Relaxed structures from a DFT study of these cases:
- a layer of atomic O on the Ru/Si-terminated CsCl-type RuSi(110) surface; 5.5 O atoms/nm²
- subsurface interstitial O under the Ru/Si-terminated CsCl-type RuSi(110) surface
- inward diffusion of O at the Ru/Si-terminated CsCl-type RuSi(110) surface
- outward diffusion of O at the Ru/Si-terminated CsCl-type RuSi(110) surface
- the transition state for diffusion of O into the Ru/Si-terminated CsCl-type RuSi(110) surface

They can include metastable forms, forms that only their symmetry keeps from distorting, and reference structures, such as a clean host or a free molecule. Many lattices were held, and may come from another functional. Learned potentials proposed many of the starting structures, and made any amorphous part.

A slab (4 O, 36 Ru and 36 Si atoms), relaxed in rev-vdW-DF2 with the first 24 atoms held:
76
Lattice="8.7915 0 0 -2.9305 8.2887 0 0 0 23.9" pbc="T T F"
Ru 4.396 0 5.5
Si 1.954 0.691 5.5
Ru -0.488 1.381 5.5
Si 5.861 2.072 5.5
Ru 3.419 2.763 5.5
Si 0.977 3.454 5.5
Ru -1.465 4.144 5.5
Si 4.884 4.835 5.5
Ru 2.442 5.526 5.5
Si 0 6.216 5.5
Ru -2.442 6.907 5.5
Si 3.907 7.598 5.5
Si 0 0 7.572
Ru 6.349 0.691 7.572
Si 3.907 1.381 7.572
Ru 1.465 2.072 7.572
Si -0.977 2.763 7.572
Ru 5.373 3.454 7.572
Si 2.93 4.144 7.572
Ru 0.488 4.835 7.572
Si -1.954 5.526 7.572
Ru 4.396 6.216 7.572
Si 1.954 6.907 7.572
Ru -0.489 7.598 7.572
Ru 4.396 0 9.63
Si 1.955 0.687 9.631
Ru 8.301 1.383 9.636
Si 5.861 2.072 9.63
Ru 3.42 2.762 9.636
Si 0.975 3.458 9.631
Ru -1.465 4.145 9.63
Si 4.886 4.831 9.631
Ru 2.44 5.527 9.636
Si 0 6.217 9.63
Ru -2.441 6.907 9.636
Si 3.905 7.602 9.631
Si 0 0 11.727
Ru 6.339 0.689 11.703
Si 3.907 1.38 11.724
Ru 1.465 2.073 11.698
Si -0.977 2.765 11.725
Ru 5.383 3.457 11.703
Si 2.93 4.144 11.727
Ru 0.478 4.833 11.704
Si -1.954 5.524 11.725
Ru 4.396 6.217 11.698
Si 1.953 6.909 11.725
Ru -0.478 7.602 11.703
Ru 8.283 1.408 13.746
Ru 3.44 2.735 13.746
Ru 2.422 5.552 13.746
Ru -2.421 6.879 13.746
Si 1.949 0.702 13.77
Si 5.861 2.072 13.817
Si 0.981 3.443 13.77
Ru -1.465 4.143 13.799
Si 4.879 4.846 13.771
Si 0 6.216 13.817
Si 3.912 7.587 13.77
Ru 1.465 8.288 13.798
Ru 1.465 2.072 15.723
Ru 4.396 6.218 15.723
Ru 6.442 0.581 15.754
Ru 5.279 3.565 15.755
Ru 0.581 4.725 15.754
Ru -0.582 7.709 15.754
Si 0 0 15.887
Si 4.16 1.517 15.915
Si 7.56 2.629 15.914
Si 2.93 4.145 15.888
Si -1.701 5.661 15.914
Si 1.699 6.773 15.915
O 3.016 1.063 17.025
O -0.086 3.082 17.024
O 5.946 5.207 17.025
O 2.845 7.226 17.025

A slab (4 O, 36 Ru and 36 Si atoms), relaxed in rev-vdW-DF2 with the first 24 atoms held:
76
Lattice="8.7915 0 0 -2.9305 8.2887 0 0 0 23.9" pbc="T T F"
Ru 4.396 0 5.5
Si 1.954 0.691 5.5
Ru -0.488 1.381 5.5
Si 5.861 2.072 5.5
Ru 3.419 2.763 5.5
Si 0.977 3.454 5.5
Ru -1.465 4.144 5.5
Si 4.884 4.835 5.5
Ru 2.442 5.526 5.5
Si 0 6.216 5.5
Ru -2.442 6.907 5.5
Si 3.907 7.598 5.5
Si 0 0 7.572
Ru 6.349 0.691 7.572
Si 3.907 1.381 7.572
Ru 1.465 2.072 7.572
Si -0.977 2.763 7.572
Ru 5.373 3.454 7.572
Si 2.93 4.144 7.572
Ru 0.488 4.835 7.572
Si -1.954 5.526 7.572
Ru 4.396 6.216 7.572
Si 1.954 6.907 7.572
Ru -0.489 7.598 7.572
Si 1.955 0.695 9.639
Ru -0.478 1.387 9.63
Si 5.858 2.072 9.636
Ru 3.422 2.768 9.629
Si 0.977 3.457 9.634
Ru 7.316 4.14 9.624
Si 4.886 4.84 9.639
Ru 2.453 5.531 9.63
Si -0.003 6.216 9.636
Ru -2.439 6.912 9.629
Si 3.907 7.601 9.634
Ru 1.455 8.285 9.625
Si 8.786 0.006 11.733
Ru 6.34 0.689 11.666
Si 3.914 1.375 11.75
Ru 1.49 2.083 11.704
Si 7.812 2.768 11.733
Ru 5.365 3.456 11.697
Si 2.925 4.151 11.733
Ru 0.479 4.833 11.666
Si -1.947 5.519 11.75
Ru 4.42 6.227 11.704
Si 1.951 6.913 11.734
Ru -0.496 7.601 11.697
Ru 8.28 1.371 13.688
Ru -1.442 4.119 13.74
Ru 2.418 5.515 13.688
Ru 1.489 8.263 13.74
Si 1.965 0.712 13.772
Si 5.865 2.093 13.779
Ru 3.438 2.782 13.798
Si 0.969 3.488 13.802
Si 4.895 4.856 13.772
Si 0.004 6.237 13.779
Ru -2.423 6.927 13.798
Si 3.9 7.633 13.801
Ru 1.353 2.031 15.693
Ru 5.402 3.504 15.736
Ru 4.284 6.175 15.693
Ru -0.46 7.649 15.736
Ru 6.269 0.803 15.763
Ru 0.408 4.948 15.762
Si 3.839 1.438 16.009
Si 2.91 4.092 16.005
Si 6.77 5.582 16.009
Si 5.841 8.236 16.005
Si -0.742 2.986 16.124
Si 2.189 7.13 16.123
O 6.783 2.488 17.059
O 3.639 2.852 17.091
O 0.922 6.633 17.058
O -2.222 6.996 17.091

A slab (4 O, 36 Ru and 36 Si atoms), relaxed in rev-vdW-DF2 with the first 24 atoms held:
76
Lattice="8.7915 0 0 -2.9305 8.2887 0 0 0 23.9" pbc="T T F"
Ru 4.396 0 5.5
Si 1.954 0.691 5.5
Ru -0.488 1.381 5.5
Si 5.861 2.072 5.5
Ru 3.419 2.763 5.5
Si 0.977 3.454 5.5
Ru -1.465 4.144 5.5
Si 4.884 4.835 5.5
Ru 2.442 5.526 5.5
Si 0 6.216 5.5
Ru -2.442 6.907 5.5
Si 3.907 7.598 5.5
Si 0 0 7.572
Ru 6.349 0.691 7.572
Si 3.907 1.381 7.572
Ru 1.465 2.072 7.572
Si -0.977 2.763 7.572
Ru 5.373 3.454 7.572
Si 2.93 4.144 7.572
Ru 0.488 4.835 7.572
Si -1.954 5.526 7.572
Ru 4.396 6.216 7.572
Si 1.954 6.907 7.572
Ru -0.489 7.598 7.572
Si 1.953 0.688 9.631
Ru -0.489 1.381 9.63
Si 5.861 2.072 9.631
Ru 3.419 2.764 9.63
Si 0.977 3.457 9.631
Ru -1.459 4.148 9.634
Si 4.885 4.83 9.635
Ru 2.45 5.532 9.635
Si 0 6.216 9.632
Ru 6.341 6.902 9.635
Si 3.906 7.603 9.635
Ru 1.459 8.286 9.634
Ru 6.348 0.691 11.701
Si 3.914 1.384 11.717
Ru 1.465 2.072 11.686
Si 7.808 2.76 11.717
Ru 5.374 3.453 11.7
Si 2.925 4.146 11.725
Ru 0.506 4.841 11.702
Si -1.951 5.523 11.729
Ru 4.395 6.216 11.718
Si 1.951 6.909 11.729
Ru -0.507 7.591 11.702
Si -2.926 8.286 11.725
Ru -0.47 1.361 13.731
Ru 3.403 2.779 13.729
Ru -1.455 4.153 13.738
Ru 1.454 8.276 13.738
Si 1.958 0.703 13.768
Si 5.861 2.072 13.815
Si 0.973 3.44 13.769
Si 4.911 4.831 13.778
Ru 2.431 5.551 13.814
Si -0.001 6.215 13.824
Ru -2.431 6.878 13.813
Si 3.879 7.601 13.778
Ru 6.409 0.678 15.74
Ru 1.467 2.072 15.74
Ru 5.309 3.467 15.74
Ru 4.395 6.216 15.745
Ru 0.445 4.665 15.756
Ru -0.449 7.767 15.756
Si 8.656 0.003 15.903
Si 3.99 1.461 15.91
Si 7.729 2.684 15.91
Si 3.062 4.14 15.904
Si -1.683 5.628 15.903
Si 1.681 6.805 15.902
O 5.935 5.23 16.999
O 2.854 7.202 16.998
O 0.971 0.334 17.091
O 1.955 3.814 17.094

A slab (4 O, 36 Ru and 36 Si atoms), relaxed in rev-vdW-DF2 with the first 24 atoms held:
76
Lattice="8.7915 0 0 -2.9305 8.2887 0 0 0 23.9" pbc="T T F"
Ru 4.396 0 5.5
Si 1.954 0.691 5.5
Ru -0.488 1.381 5.5
Si 5.861 2.072 5.5
Ru 3.419 2.763 5.5
Si 0.977 3.454 5.5
Ru -1.465 4.144 5.5
Si 4.884 4.835 5.5
Ru 2.442 5.526 5.5
Si 0 6.216 5.5
Ru -2.442 6.907 5.5
Si 3.907 7.598 5.5
Si 0 0 7.572
Ru 6.349 0.691 7.572
Si 3.907 1.381 7.572
Ru 1.465 2.072 7.572
Si -0.977 2.763 7.572
Ru 5.373 3.454 7.572
Si 2.93 4.144 7.572
Ru 0.488 4.835 7.572
Si -1.954 5.526 7.572
Ru 4.396 6.216 7.572
Si 1.954 6.907 7.572
Ru -0.489 7.598 7.572
Ru 4.406 0.004 9.622
Si 1.955 0.695 9.64
Ru -0.488 1.385 9.624
Si 5.86 2.071 9.644
Ru 3.415 2.764 9.646
Si 0.973 3.457 9.641
Ru -1.461 4.15 9.624
Si 4.882 4.844 9.643
Ru 2.435 5.523 9.632
Si 0.003 6.223 9.638
Ru -2.441 6.912 9.619
Si 3.904 7.602 9.639
Si 8.777 0.012 11.726
Ru 6.355 0.694 11.688
Ru 1.428 2.069 11.715
Si 7.807 2.761 11.728
Ru 5.395 3.468 11.688
Si 2.93 4.161 11.735
Ru 0.481 4.835 11.705
Si -1.95 5.532 11.721
Ru 4.403 6.224 11.678
Si 1.961 6.907 11.745
Ru -0.475 7.607 11.666
Si 3.909 1.371 11.752
Ru 3.432 2.752 13.704
Ru 2.476 5.51 13.714
Ru -2.419 6.931 13.683
Ru 1.463 8.284 13.713
Si 1.955 0.694 13.782
Ru 8.221 1.371 13.8
Si 5.839 2.074 13.792
Si 0.999 3.487 13.804
Ru -1.448 4.12 13.775
Si 4.873 4.858 13.784
Si 0.024 6.259 13.795
Si 3.854 7.621 13.888
Ru 1.424 2.077 15.702
Ru 5.315 3.448 15.704
Ru 4.558 6.27 15.732
Ru 0.447 4.938 15.77
Si 6.804 5.491 15.8
Ru -0.566 7.59 15.757
Si 0.022 0.055 15.88
Ru 6.205 0.668 15.881
Si 3.818 1.372 15.94
Si -0.731 2.926 15.982
Si 2.875 4.275 16.253
O 6.79 2.485 16.949
O 0.841 6.654 17.04
Si 2.43 7.116 17.034
O 3.513 2.843 17.053
O 3.183 5.594 17.382

A slab (4 O, 36 Ru and 36 Si atoms), relaxed in rev-vdW-DF2 with the first 24 atoms held:
76
Lattice="8.7915 0 0 -2.9305 8.2887 0 0 0 23.9" pbc="T T F"
Ru 4.396 0 5.5
Si 1.954 0.691 5.5
Ru -0.488 1.381 5.5
Si 5.861 2.072 5.5
Ru 3.419 2.763 5.5
Si 0.977 3.454 5.5
Ru -1.465 4.144 5.5
Si 4.884 4.835 5.5
Ru 2.442 5.526 5.5
Si 0 6.216 5.5
Ru -2.442 6.907 5.5
Si 3.907 7.598 5.5
Si 0 0 7.572
Ru 6.349 0.691 7.572
Si 3.907 1.381 7.572
Ru 1.465 2.072 7.572
Si -0.977 2.763 7.572
Ru 5.373 3.454 7.572
Si 2.93 4.144 7.572
Ru 0.488 4.835 7.572
Si -1.954 5.526 7.572
Ru 4.396 6.216 7.572
Si 1.954 6.907 7.572
Ru -0.489 7.598 7.572
Ru 4.399 0.002 9.647
Si 1.95 0.698 9.638
Ru -0.484 1.385 9.634
Si 5.864 2.072 9.638
Ru 3.417 2.764 9.647
Si 0.973 3.457 9.636
Ru 7.317 4.141 9.625
Si 4.885 4.843 9.633
Ru 2.444 5.53 9.632
Si -0.005 6.217 9.63
Ru -2.437 6.913 9.624
Si 3.911 7.601 9.635
Si 8.786 0.01 11.73
Ru 6.379 0.698 11.714
Si 3.91 1.376 11.749
Ru 1.451 2.074 11.721
Si -0.973 2.769 11.733
Ru 5.384 3.458 11.708
Si 2.926 4.155 11.719
Ru 0.469 4.838 11.678
Si -1.955 5.53 11.718
Ru 4.418 6.228 11.693
Si 1.946 6.914 11.71
Ru -0.508 7.598 11.702
Ru 4.395 0.007 13.706
Ru 2.444 5.522 13.658
Si 1.962 0.689 13.793
Ru 8.296 1.383 13.848
Si 5.862 2.076 13.773
Ru 3.414 2.797 13.759
Si 1.006 3.494 13.813
Ru -1.433 4.151 13.769
Si 4.877 4.831 13.777
Si 0.023 6.261 13.791
Ru 6.328 6.933 13.782
Si 3.839 7.585 13.835
Ru 1.539 2.053 15.749
Ru 5.401 3.416 15.716
Ru 6.261 0.699 15.817
Ru 0.474 4.999 15.757
Ru 4.342 6.15 15.771
Ru -0.5 7.603 15.779
Si 3.939 1.275 15.939
Si -0.654 2.968 15.867
Si 2.97 4.059 15.926
Si 6.766 5.511 15.875
Si 5.644 8.167 15.861
O 6.926 2.475 16.895
Si 2.466 7.106 16.85
O 0.898 0.401 16.981
O 3.465 2.598 17.02
O 0.962 6.557 17.196

A slab (4 O, 36 Ru and 36 Si atoms), relaxed in rev-vdW-DF2 with the first 24 atoms held:
76
Lattice="8.7915 0 0 -2.9305 8.2887 0 0 0 23.9" pbc="T T F"
Ru 4.396 0 5.5
Si 1.954 0.691 5.5
Ru -0.488 1.381 5.5
Si 5.861 2.072 5.5
Ru 3.419 2.763 5.5
Si 0.977 3.454 5.5
Ru -1.465 4.144 5.5
Si 4.884 4.835 5.5
Ru 2.442 5.526 5.5
Si 0 6.216 5.5
Ru -2.442 6.907 5.5
Si 3.907 7.598 5.5
Si 0 0 7.572
Ru 6.349 0.691 7.572
Si 3.907 1.381 7.572
Ru 1.465 2.072 7.572
Si -0.977 2.763 7.572
Ru 5.373 3.454 7.572
Si 2.93 4.144 7.572
Ru 0.488 4.835 7.572
Si -1.954 5.526 7.572
Ru 4.396 6.216 7.572
Si 1.954 6.907 7.572
Ru -0.489 7.598 7.572
Ru 4.393 0.001 9.645
Si 1.955 0.692 9.639
Ru 8.294 1.377 9.627
Si 5.86 2.072 9.645
Ru 3.422 2.767 9.632
Si 0.978 3.451 9.639
Ru -1.462 4.144 9.617
Si 4.886 4.84 9.64
Ru 2.438 5.53 9.631
Si 0.001 6.214 9.639
Ru -2.432 6.912 9.625
Si 3.907 7.596 9.642
Ru 6.35 0.694 11.71
Ru 1.457 2.062 11.683
Si -0.971 2.756 11.729
Ru 5.4 3.464 11.68
Si 2.931 4.162 11.717
Ru 0.476 4.833 11.687
Si 6.836 5.51 11.731
Ru 4.41 6.23 11.678
Ru -0.499 7.59 11.715
Si 5.856 8.287 11.726
Si 3.907 1.361 11.752
Si 1.948 6.935 11.75
Ru 3.418 2.827 13.675
Ru 2.453 5.536 13.67
Ru 4.37 0.029 13.768
Si 1.973 0.643 13.804
Ru 8.303 1.359 13.761
Si 5.846 2.059 13.787
Si 1.007 3.422 13.766
Ru -1.438 4.106 13.773
Si 4.869 4.834 13.803
Si 0.032 6.227 13.808
Ru 6.325 6.874 13.755
Si 3.863 7.57 13.87
Ru 1.531 1.969 15.709
Ru 5.359 3.391 15.715
Ru 0.528 4.842 15.722
Ru 6.395 0.738 15.759
Ru 4.365 6.227 15.829
Ru -0.557 7.442 15.826
Si -0.612 2.834 15.879
Si 3.007 4.055 15.866
Si 6.713 5.445 15.853
Si -2.887 8.264 15.909
Si 3.916 1.015 16.344
O 6.907 2.495 16.882
O 3.482 2.546 17.005
O 0.973 6.369 17.046
Si 2.5 7.014 17.082
O 5.006 0.334 17.516

A slab (4 O, 36 Ru and 36 Si atoms), relaxed in rev-vdW-DF2 with the first 24 atoms held:
76
Lattice="8.7915 0 0 -2.9305 8.2887 0 0 0 23.9" pbc="T T F"
Ru 4.396 0 5.5
Si 1.954 0.691 5.5
Ru -0.488 1.381 5.5
Si 5.861 2.072 5.5
Ru 3.419 2.763 5.5
Si 0.977 3.454 5.5
Ru -1.465 4.144 5.5
Si 4.884 4.835 5.5
Ru 2.442 5.526 5.5
Si 0 6.216 5.5
Ru -2.442 6.907 5.5
Si 3.907 7.598 5.5
Si 0 0 7.572
Ru 6.349 0.691 7.572
Si 3.907 1.381 7.572
Ru 1.465 2.072 7.572
Si -0.977 2.763 7.572
Ru 5.373 3.454 7.572
Si 2.93 4.144 7.572
Ru 0.488 4.835 7.572
Si -1.954 5.526 7.572
Ru 4.396 6.216 7.572
Si 1.954 6.907 7.572
Ru -0.489 7.598 7.572
Si 1.956 0.694 9.643
Ru -0.484 1.387 9.617
Si 5.855 2.069 9.644
Ru 3.415 2.763 9.635
Si 0.978 3.458 9.643
Ru -1.467 4.147 9.628
Ru 2.448 5.528 9.63
Si 0.006 6.223 9.643
Ru 6.345 6.91 9.625
Si 3.901 7.6 9.642
Ru 1.46 8.287 9.614
Si 4.881 4.838 9.652
Si 8.78 0.007 11.721
Ru 6.341 0.687 11.656
Si 3.915 1.367 11.749
Ru 1.444 2.073 11.7
Si 7.808 2.758 11.716
Ru 5.371 3.46 11.699
Si 2.926 4.164 11.743
Ru 0.498 4.842 11.685
Si -1.948 5.535 11.718
Ru 4.404 6.222 11.702
Ru -0.486 7.604 11.679
Si 1.965 6.897 11.754
Ru 8.224 1.356 13.711
Ru 3.421 2.719 13.728
Ru -1.433 4.15 13.709
Ru -2.421 6.929 13.716
Ru 1.478 8.284 13.701
Si 1.939 0.705 13.794
Si 5.855 2.076 13.834
Si 0.973 3.474 13.812
Si 4.879 4.849 13.798
Ru 2.467 5.482 13.75
Si 0.041 6.248 13.811
Si 3.86 7.609 13.898
Ru 1.301 2.062 15.713
Ru 5.424 3.524 15.713
Ru 6.327 0.727 15.84
Ru 0.42 4.876 15.795
Si 6.815 5.532 15.844
Ru 4.519 6.249 15.758
Ru -0.502 7.627 15.768
Si 3.836 1.507 15.895
Si 7.764 2.833 15.915
Si -2.893 8.284 15.873
Si 2.808 4.308 16.287
O 3.578 2.931 17.017
O 0.888 6.602 16.974
Si 2.475 7.046 17.115
O 3.195 5.546 17.475
O 5.745 0.122 17.879

A slab (4 O, 36 Ru and 36 Si atoms), relaxed in rev-vdW-DF2 with the first 24 atoms held:
76
Lattice="8.7915 0 0 -2.9305 8.2887 0 0 0 23.9" pbc="T T F"
Ru 4.396 0 5.5
Si 1.954 0.691 5.5
Ru -0.488 1.381 5.5
Si 5.861 2.072 5.5
Ru 3.419 2.763 5.5
Si 0.977 3.454 5.5
Ru -1.465 4.144 5.5
Si 4.884 4.835 5.5
Ru 2.442 5.526 5.5
Si 0 6.216 5.5
Ru -2.442 6.907 5.5
Si 3.907 7.598 5.5
Si 0 0 7.572
Ru 6.349 0.691 7.572
Si 3.907 1.381 7.572
Ru 1.465 2.072 7.572
Si -0.977 2.763 7.572
Ru 5.373 3.454 7.572
Si 2.93 4.144 7.572
Ru 0.488 4.835 7.572
Si -1.954 5.526 7.572
Ru 4.396 6.216 7.572
Si 1.954 6.907 7.572
Ru -0.489 7.598 7.572
Ru 4.391 0.006 9.616
Si 1.962 0.702 9.643
Ru -0.489 1.386 9.619
Si 5.851 2.074 9.643
Ru 3.426 2.772 9.631
Si 0.986 3.464 9.642
Ru 7.322 4.148 9.628
Si 4.872 4.838 9.644
Ru 2.434 5.528 9.611
Si 0.01 6.227 9.644
Ru -2.442 6.913 9.625
Si 3.893 7.597 9.639
Si 8.784 0.012 11.697
Ru 6.333 0.69 11.666
Ru 1.467 2.087 11.682
Si -0.97 2.776 11.708
Ru 5.381 3.457 11.709
Ru 0.498 4.85 11.681
Si -1.954 5.529 11.711
Ru 4.367 6.205 11.664
Ru -0.477 7.615 11.683
Si 3.913 1.359 11.785
Si 2.934 4.135 11.779
Si 1.96 6.901 11.78
Ru 6.313 6.906 13.644
Ru 8.277 1.376 13.662
Ru -1.41 4.152 13.719
Si 1.923 0.729 13.809
Si 5.842 2.091 13.808
Ru 3.427 2.699 13.756
Si 0.991 3.496 13.826
Si 4.855 4.864 13.802
Ru 2.459 5.478 13.764
Si 0.008 6.255 13.788
Si 3.885 7.637 13.82
Ru 1.491 8.243 13.765
Ru 5.441 3.56 15.707
Ru 4.474 6.345 15.726
Ru -0.692 7.603 15.712
Ru 6.462 0.85 15.773
Ru 1.308 2.138 15.756
Ru 0.41 4.976 15.829
Si 6.744 5.597 15.788
Si -0.017 0.126 15.861
Si -1.001 3.014 15.983
Si 3.677 1.841 16.345
Si 2.76 4.664 16.453
Si 2.148 7.472 16.745
O 0.678 6.75 16.993
O 3.693 3.404 17.207
O 4.715 0.801 17.322
O 3.044 6.134 17.428

A slab (4 O, 36 Ru and 36 Si atoms), relaxed in rev-vdW-DF2 with the first 24 atoms held:
76
Lattice="8.7915 0 0 -2.9305 8.2887 0 0 0 23.9" pbc="T T F"
Ru 4.396 0 5.5
Si 1.954 0.691 5.5
Ru -0.488 1.381 5.5
Si 5.861 2.072 5.5
Ru 3.419 2.763 5.5
Si 0.977 3.454 5.5
Ru -1.465 4.144 5.5
Si 4.884 4.835 5.5
Ru 2.442 5.526 5.5
Si 0 6.216 5.5
Ru -2.442 6.907 5.5
Si 3.907 7.598 5.5
Si 0 0 7.572
Ru 6.349 0.691 7.572
Si 3.907 1.381 7.572
Ru 1.465 2.072 7.572
Si -0.977 2.763 7.572
Ru 5.373 3.454 7.572
Si 2.93 4.144 7.572
Ru 0.488 4.835 7.572
Si -1.954 5.526 7.572
Ru 4.396 6.216 7.572
Si 1.954 6.907 7.572
Ru -0.489 7.598 7.572
Si 1.958 0.69 9.642
Ru -0.48 1.384 9.621
Si 5.857 2.067 9.645
Ru 3.42 2.762 9.644
Si 0.983 3.453 9.645
Ru 7.321 4.141 9.625
Si 4.881 4.836 9.647
Ru 2.446 5.523 9.625
Si 0.004 6.22 9.642
Ru 6.345 6.906 9.618
Si 3.902 7.594 9.64
Ru 1.461 8.286 9.621
Ru 6.347 0.687 11.666
Ru 1.455 2.066 11.71
Si -0.976 2.76 11.718
Ru 5.384 3.456 11.709
Ru 0.495 4.835 11.67
Si -1.948 5.528 11.723
Ru 4.403 6.213 11.687
Ru -0.499 7.595 11.676
Si 5.852 8.284 11.713
Si 3.903 1.376 11.765
Si 2.929 4.157 11.758
Si 1.959 6.894 11.753
Ru 8.249 1.355 13.724
Ru -1.413 4.167 13.723
Ru 2.444 5.514 13.722
Ru 6.336 6.916 13.71
Ru 1.456 8.287 13.695
Si 1.943 0.687 13.832
Si 5.849 2.054 13.794
Ru 3.433 2.732 13.755
Si 1.005 3.483 13.789
Si 4.855 4.814 13.824
Si 0.031 6.245 13.797
Si 3.849 7.58 13.869
Ru 1.316 2.117 15.731
Ru 5.511 3.468 15.735
Ru 6.321 0.652 15.815
Ru 0.414 4.869 15.832
Si 6.846 5.496 15.828
Ru 4.541 6.23 15.774
Ru -0.542 7.55 15.766
Si 0.059 0.049 15.874
Si 7.755 2.697 15.894
Si 3.885 1.508 16.039
O 1.811 3.813 16.906
Si 3.391 4.304 16.887
O 0.939 6.607 16.981
Si 2.526 7.085 17.026
O 4.109 2.838 17.362
O 3.359 5.76 17.8

A slab (4 O, 36 Ru and 36 Si atoms), relaxed in rev-vdW-DF2 with the first 24 atoms held:
76
Lattice="8.7915 0 0 -2.9305 8.2887 0 0 0 23.9" pbc="T T F"
Ru 4.396 0 5.5
Si 1.954 0.691 5.5
Ru -0.488 1.381 5.5
Si 5.861 2.072 5.5
Ru 3.419 2.763 5.5
Si 0.977 3.454 5.5
Ru -1.465 4.144 5.5
Si 4.884 4.835 5.5
Ru 2.442 5.526 5.5
Si 0 6.216 5.5
Ru -2.442 6.907 5.5
Si 3.907 7.598 5.5
Si 0 0 7.572
Ru 6.349 0.691 7.572
Si 3.907 1.381 7.572
Ru 1.465 2.072 7.572
Si -0.977 2.763 7.572
Ru 5.373 3.454 7.572
Si 2.93 4.144 7.572
Ru 0.488 4.835 7.572
Si -1.954 5.526 7.572
Ru 4.396 6.216 7.572
Si 1.954 6.907 7.572
Ru -0.489 7.598 7.572
Si 1.963 0.689 9.647
Ru -0.477 1.386 9.625
Si 5.852 2.069 9.644
Ru 3.394 2.753 9.617
Si 0.982 3.452 9.648
Ru -1.461 4.147 9.615
Si 4.877 4.833 9.647
Ru 2.46 5.53 9.63
Si 0.01 6.222 9.644
Ru 6.337 6.902 9.624
Si 3.902 7.597 9.649
Ru 1.476 8.288 9.613
Ru 5.338 3.445 11.642
Si 0.002 0.013 11.716
Ru 6.363 0.69 11.674
Ru 1.461 2.072 11.721
Si 7.801 2.758 11.707
Ru 0.508 4.832 11.666
Si -1.95 5.542 11.694
Ru 4.411 6.223 11.727
Ru -0.479 7.597 11.653
Si 3.911 1.38 11.754
Si 2.928 4.161 11.762
Si 1.954 6.89 11.762
Ru 7.289 4.165 13.598
Ru 8.257 1.381 13.736
Ru 3.455 2.741 13.741
Ru 2.444 5.504 13.74
Ru -2.369 6.966 13.701
Ru 1.468 8.278 13.684
Si 5.846 2.06 13.811
Si 0.965 3.416 13.819
Si 4.878 4.847 13.843
Si 1.988 0.689 13.864
Si 0.012 6.232 13.866
Si 3.869 7.607 13.87
Ru 0.196 4.649 15.728
Ru 6.284 0.65 15.834
Ru 1.39 2.066 15.763
Ru 5.538 3.543 15.767
Ru 4.668 6.359 15.782
Ru -0.37 7.576 15.841
Si 0.172 0.042 15.856
Si -1.89 5.685 15.852
Si 7.809 2.537 16.005
Si 3.91 1.702 16.107
O 2.173 5.224 16.116
Si 3.524 4.367 16.882
Si 2.436 6.84 16.978
O 2.898 2.83 17.248
O 0.932 7.179 17.451
O 3.531 5.791 17.888

A slab (4 O, 36 Ru and 36 Si atoms), relaxed in rev-vdW-DF2 with the first 24 atoms held:
76
Lattice="8.7915 0 0 -2.9305 8.2887 0 0 0 23.9" pbc="T T F"
Ru 4.396 0 5.5
Si 1.954 0.691 5.5
Ru -0.488 1.381 5.5
Si 5.861 2.072 5.5
Ru 3.419 2.763 5.5
Si 0.977 3.454 5.5
Ru -1.465 4.144 5.5
Si 4.884 4.835 5.5
Ru 2.442 5.526 5.5
Si 0 6.216 5.5
Ru -2.442 6.907 5.5
Si 3.907 7.598 5.5
Si 0 0 7.572
Ru 6.349 0.691 7.572
Si 3.907 1.381 7.572
Ru 1.465 2.072 7.572
Si -0.977 2.763 7.572
Ru 5.373 3.454 7.572
Si 2.93 4.144 7.572
Ru 0.488 4.835 7.572
Si -1.954 5.526 7.572
Ru 4.396 6.216 7.572
Si 1.954 6.907 7.572
Ru -0.489 7.598 7.572
Ru 4.424 0.001 9.62
Ru -0.48 1.39 9.623
Ru 3.437 2.753 9.642
Si 0.986 3.443 9.625
Ru 7.273 4.152 9.575
Si -0.015 6.238 9.611
Si 1.969 0.697 9.657
Si 5.875 2.08 9.656
Si 4.885 4.843 9.661
Ru 2.461 5.509 9.668
Ru 6.325 6.918 9.651
Si 3.911 7.587 9.664
Ru 0.351 4.843 11.514
Si 0.029 0.018 11.748
Ru 6.393 0.705 11.712
Ru 1.472 2.064 11.686
Si -0.95 2.765 11.723
Ru 5.414 3.469 11.738
Si 3.047 4.077 11.729
Si -1.958 5.549 11.731
Si 1.975 6.956 11.677
Ru -0.447 7.618 11.666
Si 3.952 1.325 11.801
Ru 4.363 6.206 11.808
O 1.851 4.607 12.965
Ru -1.344 4.182 13.722
Ru -2.368 6.977 13.693
Ru 1.557 8.124 13.743
Si 2.053 0.699 13.848
Ru -0.464 1.408 13.758
Si 5.943 2.059 13.837
Ru 3.566 2.603 13.814
Si 0.98 3.39 13.912
Si 5.075 4.908 13.931
Si 0.006 6.278 13.886
Si 4.045 7.641 13.977
Ru 2.869 5.629 14.434
Ru 1.448 2.125 15.787
Ru 5.556 3.473 15.755
Ru 0.526 4.901 15.848
Ru -0.504 7.604 15.814
Ru 6.361 0.707 15.853
Si 0.111 0.181 16.019
Si -0.911 2.817 16.048
Si -1.78 5.36 16.04
Ru 4.92 6.397 16.026
Si 3.949 1.419 16.051
Si 2.939 4.259 16.478
Si 2.496 6.885 16.601
O 3.797 2.912 17.137
O 0.911 6.66 17.104
O 3.309 5.597 17.513
